Relaxed structures from a DFT study of gaseous SbH2(vinyl); name: dihydrido(vinyl)antimony

They can include metastable forms and fragments. An ion may have rearranged or come apart. Learned potentials proposed many of the starting structures.

The neutral form of SbH2(vinyl) (2 C, 5 H and 1 Sb atoms, singlet), relaxed in ωB97X-D3(BJ):
8
pbc="F F F"
Sb -1.656 0.269 -0.208
H -2.23 -0.817 0.972
H -1.819 1.583 0.863
C 1.272 -0.245 -0.755
C 0.398 -0.06 0.226
H 0.975 -0.236 -1.8
H 2.328 -0.416 -0.558
H 0.732 -0.078 1.259

The cation of SbH2(vinyl) (2 C, 5 H and 1 Sb atoms, charge +1, doublet), relaxed in ωB97X-D3(BJ):
8
pbc="F F F"
Sb -1.56 -0.553 -0.745
H -1.297 -1.862 0.304
H -0.245 1.734 0.416
C 0.778 0.054 -0.441
C 0.075 0.704 0.548
H 1.023 0.558 -1.371
H 1.249 -0.907 -0.252
H -0.023 0.272 1.54

The anion of SbH2(vinyl) (2 C, 5 H and 1 Sb atoms, charge -1, doublet), relaxed in ωB97X-D3(BJ):
8
pbc="F F F"
Sb -1.878 -0.262 -0.161
H -1.978 -0.845 1.595
H -1.414 1.378 -0.864
C 1.223 0.275 -0.37
C 0.246 -0.45 0.173
H 1 1.115 -1.024
H 2.277 0.068 -0.178
H 0.523 -1.278 0.829

The neutral form of SbH(vinyl) (2 C, 4 H and 1 Sb atoms, doublet), relaxed in ωB97X-D3(BJ):
7
pbc="F F F"
Sb -0.52 0.827 1.701
H -1.794 -0.197 2.188
C 0.799 0.136 -0.927
C -0.154 -0.244 -0.074
H 1.423 1.008 -0.741
H 0.997 -0.407 -1.847
H -0.751 -1.123 -0.3

The cation of SbH(vinyl) (2 C, 4 H and 1 Sb atoms, charge +1, singlet), relaxed in ωB97X-D3(BJ):
7
pbc="F F F"
Sb -0.541 0.773 1.617
H -1.797 -0.231 2.164
C 0.806 0.178 -0.883
C -0.181 -0.289 -0.092
H 1.383 1.066 -0.636
H 1.073 -0.32 -1.813
H -0.742 -1.178 -0.358

The anion of SbH(vinyl) (2 C, 4 H and 1 Sb atoms, charge -1, singlet), relaxed in ωB97X-D3(BJ):
7
pbc="F F F"
Sb -1.415 0.807 1.407
H -0.18 0.115 2.387
C 0.693 -0.395 -0.633
C -0.456 0.256 -0.41
H 1.317 -0.743 0.188
H 1.054 -0.605 -1.64
H -1.014 0.565 -1.298
